Relaxed structures from a DFT study of N on C's site at the threading edge (a-type) dislocation in SiC (P63mc)

They can include metastable forms and reference structures, such as a clean host or a free molecule. Learned potentials proposed many of the starting structures, and made any amorphous part.

The defect in the perfect supercell (C239NSi240, charge -1), relaxed in r2SCAN:
480
Lattice="15.3883 -15.992 0 15.3883 15.992 0 0 0 10.0766" pbc="T T T"
Si 13.847 -13.32 0.005
Si 16.925 -13.291 0.009
Si 12.31 -10.66 0.002
Si 15.396 -10.665 0.004
Si 18.46 -10.666 0.004
Si 7.695 -7.993 0
Si 10.773 -7.994 -0.001
Si 13.85 -7.995 0
Si 6.156 -5.33 0
Si 9.232 -5.33 0
Si 12.312 -5.332 -0.001
Si 15.388 -5.332 -0.001
Si 18.468 -5.332 -0.001
Si 21.545 -5.332 -0.001
Si 24.625 -5.331 0
Si 4.617 -2.657 0.004
Si 7.695 -2.664 -0.001
Si 10.771 -2.664 -0.001
Si 23.085 -2.663 0
Si 26.164 -2.663 0
Si 3.105 -0.02 0.01
Si 6.147 -0.003 0.004
Si 9.23 -0.001 -0.001
Si 12.309 -0.001 -0.001
Si 15.389 -0.001 -0.001
Si 18.468 -0.001 -0.001
Si 21.548 -0.001 0
Si 24.627 0 0.001
Si 27.71 -0.004 0.005
Si 30.753 -0.015 0.014
Si 4.623 2.671 0.004
Si 7.694 2.668 0
Si 16.929 2.666 -0.001
Si 20.007 2.666 0
Si 23.085 2.666 0
Si 26.162 2.67 0.002
Si 6.157 5.33 0
Si 9.233 5.33 -0.001
Si 12.312 5.33 -0.001
Si 15.389 5.33 0
Si 18.468 5.33 0
Si 21.545 5.331 0
Si 24.624 5.331 0
Si 10.774 7.999 -0.001
Si 13.852 7.997 0
Si 16.929 7.998 0
Si 20.007 7.997 0
Si 12.314 10.663 0.001
Si 15.392 10.659 0.002
Si 18.467 10.66 0.002
Si 13.852 13.337 0.004
Si 16.931 13.322 0.005
C 13.853 -13.325 1.891
C 16.929 -13.339 1.876
C 12.312 -10.659 1.888
C 15.389 -10.663 1.889
C 18.467 -10.663 1.888
C 7.695 -7.995 1.888
C 10.773 -7.995 1.888
C 13.851 -7.996 1.887
C 16.927 -7.997 1.887
C 20.005 -7.997 1.886
C 6.155 -5.329 1.888
C 9.233 -5.329 1.887
C 12.311 -5.33 1.887
C 15.389 -5.33 1.887
C 18.467 -5.331 1.887
C 21.545 -5.33 1.887
C 24.624 -5.329 1.888
C 4.614 -2.664 1.889
C 7.692 -2.664 1.888
C 10.771 -2.665 1.887
C 13.849 -2.665 1.887
C 16.928 -2.665 1.887
C 20.006 -2.665 1.887
C 23.085 -2.665 1.888
C 26.165 -2.664 1.889
C 0.013 0.008 1.878
C 3.068 0.008 1.876
C 6.153 0.003 1.887
C 9.231 0.001 1.886
C 12.31 0.001 1.887
C 15.389 0 1.887
C 18.468 0 1.887
C 21.546 0.001 1.888
C 24.625 0.001 1.888
C 27.704 0.004 1.889
C 4.615 2.665 1.889
C 7.693 2.666 1.887
C 10.771 2.665 1.887
C 13.85 2.665 1.887
C 16.928 2.665 1.888
C 20.007 2.665 1.888
C 23.085 2.666 1.888
C 26.163 2.667 1.888
C 6.156 5.331 1.886
C 9.234 5.332 1.887
C 12.311 5.331 1.887
C 15.389 5.33 1.887
C 18.468 5.33 1.888
C 21.545 5.331 1.888
C 24.622 5.333 1.888
C 7.695 7.996 1.887
C 10.774 7.997 1.888
C 13.851 7.996 1.888
C 16.929 7.995 1.888
C 20.006 7.996 1.889
C 12.314 10.663 1.888
C 15.391 10.662 1.888
C 18.467 10.661 1.888
C 13.855 13.328 1.889
C 16.929 13.328 1.891
Si 15.39 -14.219 2.521
Si 13.847 -11.544 2.517
Si 16.928 -11.55 2.503
Si 9.232 -8.884 2.519
Si 12.312 -8.885 2.517
Si 15.386 -8.886 2.519
Si 18.467 -8.887 2.517
Si 21.542 -8.886 2.518
Si 7.694 -6.218 2.514
Si 10.771 -6.217 2.517
Si 13.85 -6.218 2.514
Si 16.926 -6.218 2.515
Si 20.005 -6.218 2.514
Si 23.084 -6.217 2.516
Si 6.153 -3.555 2.519
Si 9.233 -3.555 2.517
Si 12.309 -3.555 2.518
Si 15.388 -3.555 2.517
Si 18.466 -3.555 2.518
Si 21.546 -3.555 2.518
Si 24.623 -3.555 2.519
Si 1.538 -0.884 2.519
Si 4.616 -0.886 2.504
Si 7.692 -0.886 2.516
Si 10.771 -0.888 2.514
Si 13.848 -0.888 2.516
Si 16.928 -0.888 2.515
Si 20.006 -0.887 2.517
Si 23.085 -0.887 2.515
Si 26.162 -0.885 2.518
Si 29.241 -0.886 2.507
Si 3.075 1.775 2.523
Si 6.158 1.775 2.518
Si 9.23 1.775 2.518
Si 12.31 1.776 2.517
Si 15.388 1.776 2.518
Si 18.467 1.775 2.518
Si 21.545 1.776 2.518
Si 24.625 1.776 2.518
Si 27.697 1.777 2.521
Si 4.617 4.447 2.516
Si 7.695 4.444 2.512
Si 10.772 4.444 2.516
Si 13.85 4.443 2.515
Si 16.928 4.443 2.517
Si 20.006 4.442 2.516
Si 23.083 4.444 2.517
Si 26.16 4.445 2.514
Si 9.234 7.107 2.518
Si 12.311 7.106 2.518
Si 15.39 7.105 2.518
Si 18.467 7.106 2.519
Si 21.545 7.106 2.518
Si 10.774 9.775 2.514
Si 13.851 9.775 2.517
Si 16.929 9.772 2.514
Si 20.005 9.774 2.517
Si 12.315 12.436 2.519
Si 15.388 12.434 2.521
Si 18.468 12.432 2.519
C 15.385 -14.218 4.415
C 13.846 -11.552 4.412
C 16.923 -11.559 4.409
C 9.231 -8.886 4.413
C 12.308 -8.886 4.413
C 15.386 -8.888 4.413
C 18.463 -8.889 4.412
C 21.542 -8.886 4.412
C 7.691 -6.22 4.412
C 10.769 -6.22 4.412
C 13.847 -6.221 4.411
C 16.925 -6.222 4.412
C 20.003 -6.222 4.411
C 23.082 -6.22 4.412
C 6.15 -3.554 4.414
C 9.229 -3.555 4.412
C 12.308 -3.555 4.413
C 15.386 -3.556 4.412
C 18.465 -3.556 4.413
C 21.543 -3.556 4.413
C 24.621 -3.555 4.413
C 1.535 -0.891 4.415
C 4.606 -0.888 4.41
C 7.688 -0.89 4.412
C 10.768 -0.89 4.411
C 13.847 -0.89 4.412
C 16.925 -0.89 4.412
C 20.004 -0.89 4.412
C 23.082 -0.89 4.412
C 26.16 -0.89 4.413
C 29.24 -0.888 4.412
C 3.073 1.774 4.416
C 6.152 1.775 4.412
C 9.23 1.775 4.412
C 12.308 1.775 4.412
C 15.386 1.775 4.413
C 18.465 1.775 4.413
C 21.543 1.775 4.413
C 24.62 1.775 4.413
C 27.696 1.775 4.414
C 4.614 4.44 4.411
C 7.692 4.441 4.41
C 10.77 4.441 4.412
C 13.848 4.44 4.412
C 16.925 4.44 4.412
C 20.003 4.44 4.412
C 23.081 4.441 4.413
C 26.157 4.441 4.411
C 9.232 7.106 4.413
C 12.309 7.106 4.413
C 15.386 7.105 4.413
C 18.464 7.105 4.414
C 21.542 7.106 4.413
C 10.771 9.772 4.412
C 13.848 9.771 4.413
C 16.925 9.77 4.412
C 20.002 9.771 4.413
C 12.31 12.437 4.414
C 15.386 12.435 4.415
C 18.462 12.435 4.413
Si 13.843 -13.326 5.035
Si 16.924 -13.332 5.036
Si 12.307 -10.661 5.036
Si 15.384 -10.664 5.033
Si 18.464 -10.665 5.033
Si 7.692 -7.997 5.036
Si 10.769 -7.997 5.036
Si 13.847 -7.997 5.036
Si 16.925 -7.997 5.035
Si 20.003 -7.998 5.035
Si 6.152 -5.333 5.036
Si 9.23 -5.332 5.036
Si 12.308 -5.332 5.036
Si 15.386 -5.332 5.035
Si 18.464 -5.332 5.035
Si 21.543 -5.333 5.035
Si 24.621 -5.332 5.036
Si 4.612 -2.668 5.034
Si 7.691 -2.667 5.036
Si 10.769 -2.667 5.035
Si 13.847 -2.667 5.036
Si 16.926 -2.667 5.036
Si 20.004 -2.667 5.036
Si 23.082 -2.666 5.036
Si 26.16 -2.667 5.037
Si 0 0 5.037
Si 3.071 -0.001 5.036
Si 6.151 -0.001 5.033
Si 9.23 -0.001 5.035
Si 12.308 -0.001 5.035
Si 15.386 -0.002 5.036
Si 18.465 -0.002 5.036
Si 21.543 -0.001 5.036
Si 24.621 -0.001 5.036
Si 27.698 -0.001 5.035
Si 4.617 2.666 5.033
Si 7.693 2.665 5.035
Si 10.77 2.664 5.035
Si 13.848 2.664 5.036
Si 16.926 2.664 5.036
Si 20.004 2.664 5.037
Si 23.081 2.664 5.037
Si 26.157 2.665 5.036
Si 6.155 5.33 5.035
Si 9.232 5.33 5.035
Si 12.309 5.329 5.036
Si 15.387 5.328 5.036
Si 18.465 5.329 5.037
Si 21.542 5.329 5.037
Si 24.619 5.33 5.036
Si 7.693 7.995 5.035
Si 10.771 7.995 5.036
Si 13.848 7.994 5.036
Si 16.926 7.993 5.037
Si 20.003 7.994 5.037
Si 12.31 10.66 5.036
Si 15.387 10.657 5.037
Si 18.464 10.657 5.036
Si 13.849 13.325 5.035
Si 16.924 13.32 5.035
C 13.849 -13.326 6.923
C 16.927 -13.334 6.943
C 12.311 -10.661 6.926
C 15.389 -10.664 6.925
C 18.464 -10.665 6.924
C 7.694 -7.996 6.926
C 10.772 -7.996 6.925
C 13.85 -7.997 6.925
C 16.927 -7.998 6.924
C 20.004 -7.998 6.924
C 6.154 -5.33 6.926
C 9.232 -5.331 6.925
C 12.31 -5.331 6.925
C 15.388 -5.332 6.925
C 18.466 -5.332 6.925
C 21.544 -5.332 6.925
C 24.623 -5.33 6.925
C 4.614 -2.664 6.925
C 7.692 -2.665 6.924
C 10.771 -2.665 6.925
C 13.849 -2.666 6.925
C 16.927 -2.666 6.925
C 20.006 -2.666 6.925
C 23.084 -2.665 6.925
C 26.163 -2.665 6.925
C 0.008 0.004 6.946
C 3.071 0.003 6.944
C 6.151 0 6.925
C 9.23 0 6.925
C 12.309 -0.001 6.925
C 15.388 -0.001 6.925
C 18.467 -0.001 6.925
C 21.546 -0.001 6.926
C 24.625 0 6.926
C 27.704 0.001 6.926
C 4.617 2.665 6.922
C 7.693 2.665 6.924
C 10.771 2.665 6.924
C 13.849 2.665 6.925
C 16.928 2.664 6.925
C 20.006 2.664 6.926
C 23.084 2.665 6.925
C 26.161 2.666 6.926
C 6.155 5.33 6.924
C 9.233 5.331 6.925
C 12.311 5.33 6.925
C 15.389 5.33 6.926
C 18.467 5.33 6.926
C 21.544 5.33 6.926
C 24.622 5.331 6.926
C 7.695 7.996 6.924
C 10.773 7.996 6.925
C 13.85 7.995 6.925
C 16.928 7.995 6.926
C 20.005 7.995 6.925
C 12.313 10.662 6.926
C 15.39 10.66 6.926
C 18.466 10.66 6.926
C 13.853 13.329 6.926
C 16.928 13.325 6.924
Si 1.54 0.889 7.541
Si 12.308 -12.436 7.558
Si 15.381 -12.436 7.554
Si 18.473 -12.437 7.554
Si 10.771 -9.771 7.558
Si 13.849 -9.772 7.558
Si 16.927 -9.772 7.557
Si 20.005 -9.773 7.557
Si 9.233 -7.107 7.558
Si 12.31 -7.108 7.557
Si 15.388 -7.108 7.557
Si 18.466 -7.108 7.556
Si 21.544 -7.108 7.556
Si 4.617 -4.444 7.559
Si 7.694 -4.442 7.558
Si 10.771 -4.442 7.558
Si 13.849 -4.443 7.557
Si 16.927 -4.443 7.557
Si 20.006 -4.443 7.557
Si 23.084 -4.442 7.558
Si 26.162 -4.442 7.558
Si 3.076 -1.785 7.555
Si 6.155 -1.778 7.557
Si 9.232 -1.777 7.557
Si 12.31 -1.777 7.557
Si 15.388 -1.778 7.557
Si 18.467 -1.778 7.557
Si 21.545 -1.777 7.557
Si 24.623 -1.777 7.558
Si 27.701 -1.777 7.558
Si 4.621 0.894 7.555
Si 7.694 0.889 7.557
Si 10.771 0.888 7.557
Si 13.849 0.888 7.557
Si 16.928 0.888 7.557
Si 20.006 0.888 7.558
Si 23.085 0.889 7.558
Si 26.162 0.89 7.559
Si 29.235 0.894 7.556
Si 6.158 3.555 7.556
Si 9.234 3.554 7.556
Si 12.31 3.553 7.557
Si 15.389 3.553 7.557
Si 18.467 3.553 7.557
Si 21.544 3.553 7.558
Si 24.621 3.554 7.558
Si 7.695 6.22 7.557
Si 10.773 6.219 7.557
Si 13.85 6.219 7.558
Si 16.928 6.218 7.558
Si 20.006 6.218 7.558
Si 23.083 6.219 7.558
Si 9.234 8.885 7.557
Si 12.312 8.884 7.558
Si 15.389 8.882 7.558
Si 18.467 8.882 7.558
Si 21.544 8.884 7.558
Si 13.852 11.549 7.559
Si 16.928 11.546 7.559
Si 15.392 14.208 7.556
C 15.391 -12.453 9.447
C 18.464 -12.457 9.447
C 16.928 -9.774 9.45
C 18.466 -7.109 9.45
C 3.065 -1.767 9.447
C 6.153 -1.775 9.45
N 1.543 0.891 9.448
C 4.598 0.897 9.448
C 29.259 0.898 9.45
C 6.154 3.553 9.449
C 9.233 3.554 9.45
C 15.406 14.227 9.449
C 12.315 -12.438 9.452
C 10.774 -9.771 9.451
C 13.854 -9.777 9.452
C 20.002 -9.778 9.451
C 9.234 -7.107 9.451
C 12.312 -7.108 9.451
C 15.39 -7.109 9.45
C 21.544 -7.11 9.45
C 4.615 -4.436 9.453
C 7.693 -4.44 9.451
C 10.772 -4.441 9.451
C 13.85 -4.442 9.451
C 16.928 -4.442 9.451
C 20.006 -4.442 9.451
C 23.085 -4.442 9.452
C 26.164 -4.439 9.452
C 9.231 -1.776 9.45
C 12.31 -1.777 9.45
C 15.389 -1.777 9.45
C 18.468 -1.777 9.451
C 21.546 -1.777 9.451
C 24.626 -1.776 9.452
C 27.705 -1.774 9.451
C 7.686 0.89 9.451
C 10.769 0.889 9.451
C 13.849 0.889 9.451
C 16.928 0.888 9.451
C 20.008 0.889 9.452
C 23.088 0.889 9.452
C 26.172 0.891 9.454
C 12.311 3.554 9.451
C 15.389 3.553 9.451
C 18.468 3.553 9.451
C 21.546 3.554 9.452
C 24.624 3.554 9.451
C 7.694 6.22 9.45
C 10.773 6.221 9.451
C 13.851 6.22 9.452
C 16.929 6.22 9.452
C 20.006 6.22 9.452
C 23.084 6.22 9.452
C 9.235 8.885 9.451
C 12.314 8.887 9.451
C 15.39 8.885 9.451
C 18.468 8.885 9.451
C 21.544 8.886 9.451
C 13.857 11.558 9.454
C 16.929 11.553 9.453
Si 16.928 -7.994 10.075
Si 20.003 -7.996 10.075
Si 13.85 -2.665 10.075
Si 16.928 -2.665 10.075
Si 20.007 -2.665 10.075
Si 10.772 2.666 10.075
Si 13.85 2.666 10.075
Si 7.696 7.998 10.075

The defect in the perfect supercell (C239NSi240, charge -1), relaxed in r2SCAN:
480
Lattice="15.3883 -15.992 0 15.3883 15.992 0 0 0 10.0766" pbc="T T T"
Si 16.927 -13.361 0.013
Si 13.846 -13.325 0.003
Si 12.311 -10.663 0
Si 15.394 -10.677 0.004
Si 18.46 -10.677 0.004
Si 7.692 -7.994 0
Si 10.771 -7.997 0
Si 13.851 -8.004 0
Si 16.927 -8.004 0.001
Si 20.003 -8.004 0
Si 6.15 -5.324 0
Si 9.229 -5.329 0
Si 12.31 -5.333 0
Si 15.388 -5.335 0
Si 18.466 -5.335 0
Si 21.545 -5.333 0
Si 24.625 -5.329 0
Si 4.606 -2.652 0.004
Si 7.687 -2.662 0.001
Si 10.768 -2.665 0
Si 13.848 -2.667 0
Si 16.927 -2.668 0
Si 20.006 -2.667 0
Si 23.086 -2.665 0
Si 26.167 -2.662 0.001
Si 0.031 0.018 0.013
Si 3.047 0.018 0.013
Si 6.139 0.003 0.004
Si 9.225 0.001 0
Si 12.307 -0.001 0
Si 15.387 -0.001 0
Si 18.467 -0.001 0
Si 21.547 -0.001 0
Si 24.63 0.001 0
Si 27.716 0.003 0.004
Si 4.62 2.667 0.003
Si 7.692 2.666 0
Si 10.77 2.665 0
Si 13.849 2.665 0
Si 16.927 2.665 0
Si 20.006 2.665 0
Si 23.084 2.665 0
Si 26.163 2.666 0
Si 6.155 5.329 0
Si 9.233 5.331 0
Si 12.311 5.331 0
Si 15.388 5.331 0
Si 18.466 5.331 0
Si 21.544 5.331 0
Si 24.622 5.331 0
Si 7.695 7.995 0
Si 10.774 7.998 0
Si 13.85 7.997 0
Si 16.927 7.997 0
Si 20.004 7.997 0
Si 12.316 10.668 0
Si 15.39 10.664 0
Si 18.464 10.664 0
Si 13.86 13.34 0.004
Si 16.927 13.323 0.003
C 13.841 -13.322 1.881
C 16.927 -13.325 1.891
C 12.309 -10.66 1.889
C 15.388 -10.664 1.889
C 18.466 -10.664 1.889
C 7.693 -7.995 1.889
C 10.771 -7.995 1.889
C 13.85 -7.998 1.889
C 16.927 -7.999 1.889
C 20.005 -7.998 1.889
C 6.154 -5.329 1.889
C 9.231 -5.33 1.889
C 12.31 -5.331 1.889
C 15.388 -5.332 1.889
C 18.466 -5.332 1.889
C 21.544 -5.331 1.889
C 24.623 -5.33 1.889
C 4.614 -2.664 1.889
C 7.691 -2.664 1.889
C 10.77 -2.665 1.889
C 13.849 -2.666 1.889
C 16.927 -2.667 1.889
C 20.005 -2.666 1.889
C 23.084 -2.665 1.889
C 26.163 -2.664 1.889
C -0.001 -0.001 1.891
C 3.079 -0.001 1.891
C 6.153 0.002 1.889
C 9.231 0 1.889
C 12.31 -0.001 1.889
C 15.388 -0.001 1.889
C 18.466 -0.001 1.889
C 21.544 -0.001 1.889
C 24.623 0 1.889
C 27.701 0.002 1.889
C 4.624 2.67 1.881
C 7.696 2.666 1.889
C 10.773 2.665 1.889
C 13.85 2.664 1.889
C 16.927 2.664 1.889
C 20.005 2.664 1.889
C 23.082 2.665 1.889
C 26.159 2.666 1.889
C 6.157 5.332 1.889
C 9.234 5.331 1.889
C 12.311 5.33 1.889
C 15.389 5.33 1.889
C 18.466 5.33 1.889
C 21.543 5.33 1.889
C 24.62 5.331 1.889
C 7.695 7.997 1.889
C 10.773 7.997 1.889
C 13.85 7.995 1.889
C 16.927 7.995 1.889
C 20.005 7.995 1.889
C 12.312 10.663 1.889
C 15.388 10.66 1.889
C 18.466 10.66 1.889
C 13.852 13.328 1.889
C 16.927 13.318 1.881
Si 15.38 -14.21 2.52
Si 13.85 -11.552 2.522
Si 16.927 -11.554 2.534
Si 9.232 -8.884 2.52
Si 12.31 -8.886 2.52
Si 15.389 -8.891 2.522
Si 18.465 -8.891 2.522
Si 21.544 -8.886 2.52
Si 7.691 -6.217 2.52
Si 10.77 -6.219 2.52
Si 13.849 -6.222 2.52
Si 16.927 -6.224 2.52
Si 20.005 -6.222 2.52
Si 23.085 -6.219 2.52
Si 9.229 -3.552 2.52
Si 12.309 -3.555 2.52
Si 15.388 -3.556 2.52
Si 18.467 -3.556 2.52
Si 21.546 -3.555 2.52
Si 24.626 -3.552 2.521
Si 6.15 -3.55 2.522
Si 1.539 -0.897 2.521
Si 4.612 -0.886 2.534
Si 7.688 -0.886 2.522
Si 10.768 -0.888 2.52
Si 13.848 -0.89 2.52
Si 16.927 -0.89 2.52
Si 20.006 -0.89 2.52
Si 23.086 -0.888 2.52
Si 26.166 -0.886 2.522
Si 29.242 -0.886 2.534
Si 3.085 1.782 2.52
Si 6.153 1.778 2.522
Si 9.231 1.777 2.52
Si 12.31 1.776 2.52
Si 15.388 1.776 2.52
Si 18.466 1.776 2.52
Si 21.545 1.776 2.52
Si 24.623 1.777 2.52
Si 27.701 1.778 2.522
Si 4.616 4.44 2.522
Si 7.693 4.442 2.521
Si 10.771 4.442 2.52
Si 13.849 4.442 2.52
Si 16.927 4.442 2.52
Si 20.005 4.442 2.52
Si 23.083 4.442 2.52
Si 26.161 4.442 2.521
Si 9.234 7.108 2.52
Si 12.311 7.108 2.52
Si 15.389 7.108 2.52
Si 18.466 7.108 2.52
Si 21.543 7.108 2.52
Si 10.775 9.775 2.52
Si 13.851 9.774 2.52
Si 16.927 9.774 2.521
Si 20.003 9.774 2.52
Si 12.316 12.442 2.522
Si 15.39 12.44 2.522
Si 18.464 12.44 2.522
C 15.356 -14.196 4.386
C 16.927 -11.562 4.414
C 13.846 -11.546 4.416
C 9.232 -8.884 4.415
C 12.308 -8.882 4.415
C 15.388 -8.887 4.416
C 18.466 -8.887 4.416
C 21.546 -8.882 4.415
C 7.693 -6.219 4.415
C 10.77 -6.218 4.415
C 13.849 -6.22 4.415
C 16.927 -6.221 4.415
C 20.006 -6.22 4.415
C 23.084 -6.218 4.415
C 6.152 -3.552 4.416
C 9.231 -3.553 4.415
C 12.31 -3.554 4.415
C 15.388 -3.555 4.415
C 18.466 -3.555 4.415
C 21.545 -3.554 4.415
C 24.623 -3.553 4.415
C 1.539 -0.926 4.387
C 4.605 -0.882 4.414
C 7.691 -0.887 4.416
C 10.771 -0.888 4.415
C 13.849 -0.889 4.415
C 16.927 -0.889 4.415
C 20.005 -0.889 4.415
C 23.083 -0.888 4.415
C 26.163 -0.887 4.416
C 29.249 -0.882 4.414
C 3.11 1.796 4.386
C 6.16 1.778 4.416
C 9.235 1.777 4.415
C 12.311 1.776 4.415
C 15.389 1.776 4.415
C 18.466 1.776 4.415
C 21.543 1.776 4.415
C 24.619 1.777 4.415
C 27.694 1.778 4.416
C 4.62 4.446 4.416
C 7.695 4.443 4.415
C 10.773 4.442 4.415
C 13.85 4.441 4.415
C 16.927 4.441 4.415
C 20.005 4.441 4.415
C 23.082 4.442 4.415
C 26.159 4.443 4.415
C 9.234 7.108 4.415
C 12.311 7.106 4.415
C 15.388 7.106 4.415
C 18.466 7.106 4.415
C 21.543 7.106 4.415
C 10.773 9.773 4.415
C 13.849 9.77 4.415
C 16.927 9.771 4.415
C 20.005 9.77 4.415
C 12.314 12.439 4.416
C 15.387 12.433 4.416
C 18.467 12.433 4.416
Si 13.849 -13.326 5.034
Si 12.313 -10.661 5.039
Si 15.398 -10.675 5.038
Si 18.457 -10.675 5.038
Si 7.694 -7.995 5.038
Si 10.772 -7.996 5.038
Si 13.851 -8 5.039
Si 16.927 -8.002 5.039
Si 20.003 -8 5.039
Si 6.153 -5.327 5.039
Si 9.231 -5.329 5.038
Si 12.31 -5.332 5.038
Si 15.388 -5.334 5.038
Si 18.466 -5.334 5.038
Si 21.544 -5.332 5.038
Si 24.623 -5.329 5.039
Si 4.609 -2.65 5.038
Si 7.689 -2.662 5.039
Si 10.769 -2.665 5.038
Si 13.849 -2.667 5.038
Si 16.927 -2.667 5.038
Si 20.006 -2.667 5.038
Si 23.085 -2.665 5.038
Si 26.166 -2.663 5.039
Si 6.138 -0.001 5.038
Si 9.228 0 5.039
Si 12.309 -0.001 5.038
Si 15.388 -0.001 5.038
Si 18.466 -0.001 5.038
Si 21.546 -0.001 5.038
Si 24.627 0 5.039
Si 27.716 -0.001 5.038
Si 4.617 2.666 5.034
Si 7.693 2.663 5.039
Si 10.771 2.665 5.038
Si 13.849 2.665 5.038
Si 16.927 2.665 5.038
Si 20.005 2.665 5.038
Si 23.084 2.665 5.038
Si 26.162 2.663 5.039
Si 6.153 5.331 5.039
Si 9.232 5.33 5.038
Si 12.31 5.33 5.038
Si 15.388 5.331 5.038
Si 18.466 5.331 5.038
Si 21.544 5.33 5.038
Si 24.623 5.33 5.038
Si 7.694 7.996 5.039
Si 10.772 7.997 5.039
Si 13.849 7.997 5.039
Si 16.927 7.997 5.038
Si 20.005 7.997 5.038
Si 12.313 10.665 5.039
Si 15.387 10.664 5.039
Si 18.467 10.664 5.039
Si 13.857 13.342 5.038
Si 16.927 13.326 5.034
Si 16.927 -13.406 5.055
Si 0.068 0.04 5.054
Si 3.009 0.04 5.055
C 13.851 -13.328 6.929
C 16.927 -13.255 6.94
C 12.308 -10.66 6.927
C 15.383 -10.658 6.929
C 18.471 -10.658 6.929
C 7.693 -7.996 6.928
C 10.77 -7.995 6.928
C 13.847 -7.995 6.928
C 16.927 -7.998 6.928
C 20.007 -7.995 6.928
C 6.155 -5.333 6.928
C 9.231 -5.33 6.928
C 12.309 -5.33 6.928
C 15.388 -5.332 6.927
C 18.466 -5.332 6.927
C 21.545 -5.33 6.928
C 24.623 -5.33 6.928
C 4.616 -2.671 6.929
C 7.692 -2.664 6.928
C 10.771 -2.665 6.928
C 13.849 -2.666 6.927
C 16.927 -2.666 6.927
C 20.005 -2.666 6.927
C 23.084 -2.665 6.928
C 26.163 -2.664 6.928
C 3.139 -0.036 6.94
C 6.16 0.003 6.929
C 9.235 0 6.928
C 12.311 0 6.927
C 15.388 -0.001 6.927
C 18.466 -0.001 6.927
C 21.543 0 6.927
C 24.619 0 6.928
C 27.694 0.003 6.929
C 30.715 -0.036 6.94
C 4.614 2.664 6.929
C 7.696 2.666 6.927
C 10.773 2.665 6.927
C 13.85 2.665 6.927
C 16.927 2.664 6.927
C 20.005 2.665 6.927
C 23.082 2.665 6.927
C 26.158 2.667 6.927
C 6.158 5.332 6.927
C 9.234 5.331 6.927
C 12.311 5.33 6.927
C 15.389 5.33 6.927
C 18.466 5.33 6.927
C 21.543 5.33 6.927
C 24.62 5.331 6.927
C 7.696 7.996 6.928
C 10.773 7.995 6.928
C 13.85 7.995 6.927
C 16.927 7.994 6.927
C 20.004 7.995 6.927
C 12.311 10.659 6.928
C 15.389 10.659 6.927
C 18.465 10.659 6.927
C 13.85 13.321 6.929
C 16.927 13.329 6.929
Si 1.539 0.889 6.971
Si 12.314 -12.44 7.556
Si 15.393 -12.435 7.565
Si 18.461 -12.435 7.565
Si 10.773 -9.774 7.558
Si 13.85 -9.775 7.555
Si 16.927 -9.783 7.557
Si 20.004 -9.775 7.555
Si 9.232 -7.107 7.558
Si 12.31 -7.109 7.558
Si 15.389 -7.112 7.558
Si 18.465 -7.112 7.558
Si 21.544 -7.109 7.558
Si 4.615 -4.44 7.555
Si 7.691 -4.44 7.558
Si 10.77 -4.442 7.558
Si 13.849 -4.444 7.558
Si 16.927 -4.445 7.558
Si 20.005 -4.444 7.558
Si 23.084 -4.442 7.558
Si 26.163 -4.44 7.558
Si 3.082 -1.774 7.565
Si 6.146 -1.772 7.557
Si 9.229 -1.776 7.558
Si 12.309 -1.778 7.558
Si 15.388 -1.779 7.558
Si 18.466 -1.779 7.558
Si 21.546 -1.778 7.558
Si 24.625 -1.776 7.558
Si 27.708 -1.772 7.557
Si 4.616 0.883 7.565
Si 7.692 0.888 7.555
Si 10.77 0.888 7.558
Si 13.849 0.887 7.558
Si 16.927 0.887 7.558
Si 20.006 0.887 7.558
Si 23.084 0.888 7.558
Si 26.163 0.889 7.555
Si 29.238 0.883 7.565
Si 6.152 3.552 7.556
Si 9.231 3.553 7.558
Si 12.31 3.553 7.558
Si 15.388 3.553 7.558
Si 18.466 3.553 7.558
Si 21.545 3.553 7.558
Si 24.623 3.554 7.558
Si 7.693 6.218 7.558
Si 10.772 6.219 7.558
Si 13.849 6.219 7.558
Si 16.927 6.22 7.558
Si 20.005 6.22 7.558
Si 23.083 6.219 7.558
Si 9.234 8.885 7.558
Si 12.311 8.886 7.558
Si 15.389 8.886 7.558
Si 18.465 8.887 7.558
Si 21.543 8.886 7.558
Si 13.851 11.552 7.555
Si 16.927 11.553 7.556
Si 15.384 14.218 7.565
C 12.308 -12.437 9.45
C 6.158 3.555 9.45
C 16.927 11.547 9.45
C 15.395 -12.464 9.459
C 18.459 -12.464 9.459
C 10.771 -9.772 9.453
C 13.853 -9.781 9.452
C 16.927 -9.78 9.454
C 20.001 -9.781 9.452
C 9.232 -7.106 9.453
C 12.311 -7.11 9.453
C 15.389 -7.111 9.453
C 18.465 -7.111 9.453
C 21.543 -7.11 9.453
C 4.611 -4.435 9.452
C 7.691 -4.44 9.453
C 10.771 -4.443 9.453
C 13.849 -4.444 9.453
C 16.927 -4.444 9.453
C 20.005 -4.444 9.453
C 23.084 -4.443 9.453
C 26.163 -4.44 9.453
C 3.058 -1.757 9.459
C 6.149 -1.773 9.454
C 9.23 -1.776 9.453
C 12.309 -1.778 9.453
C 15.388 -1.778 9.453
C 18.466 -1.778 9.453
C 21.545 -1.778 9.453
C 24.625 -1.776 9.453
C 27.705 -1.773 9.454
C 4.59 0.895 9.459
C 7.685 0.889 9.452
C 10.769 0.888 9.453
C 13.848 0.887 9.453
C 16.927 0.887 9.453
C 20.006 0.887 9.453
C 23.086 0.888 9.453
C 26.169 0.889 9.452
C 29.264 0.895 9.459
C 9.234 3.554 9.453
C 12.311 3.553 9.453
C 15.388 3.553 9.453
C 18.466 3.553 9.453
C 21.544 3.553 9.453
C 24.621 3.554 9.453
C 7.695 6.22 9.453
C 10.773 6.22 9.453
C 13.85 6.219 9.453
C 16.927 6.218 9.453
C 20.005 6.219 9.453
C 23.081 6.22 9.453
C 9.234 8.886 9.453
C 12.313 8.887 9.453
C 15.388 8.884 9.453
C 18.466 8.884 9.453
C 21.541 8.887 9.453
C 13.855 11.558 9.452
C 15.407 14.235 9.459
N 1.539 0.889 9.64
